Relaxed surfaces of SbSc2Te2Cu (P2/m)

Miller indices refer to the conventional cell with roughly a = 7.1 Å, b = 4.1 Å, c = 10.5 Å, beta = 103.0°. A slab's termination, or an adsorbate's site, needn't be the most stable one. Unless it was free, the lattice is the bulk crystal's, which may come from another functional.

A (001) slab (4 Cu, 4 Sb, 8 Sc and 8 Te atoms), relaxed in r2SCAN+rVV10:
24
Lattice="4.147 0 0 0 7.1783 0 0 0 33.3967" pbc="T T F"
Te 0 2.407 8.143
Te 2.073 5.855 8.128
Cu 0 7.138 8.888
Sc 2.073 1.373 9.931
Sc 0 4.643 9.94
Sb 0 7.162 11.596
Sb 2.073 3.635 11.718
Sc 0 2.33 13.306
Sc 2.073 6.062 13.406
Te 0 4.73 14.984
Te 2.073 1.293 15.087
Cu 0 7.141 15.831
Cu 0 5.016 17.566
Te 2.073 3.687 18.31
Te 0 0.249 18.413
Sc 2.073 6.095 19.991
Sc 0 2.65 20.09
Sb 2.073 1.344 21.679
Sb 0 4.996 21.801
Sc 0 0.336 23.456
Sc 2.073 3.607 23.466
Cu 0 5.02 24.509
Te 0 2.572 25.254
Te 2.073 6.302 25.269
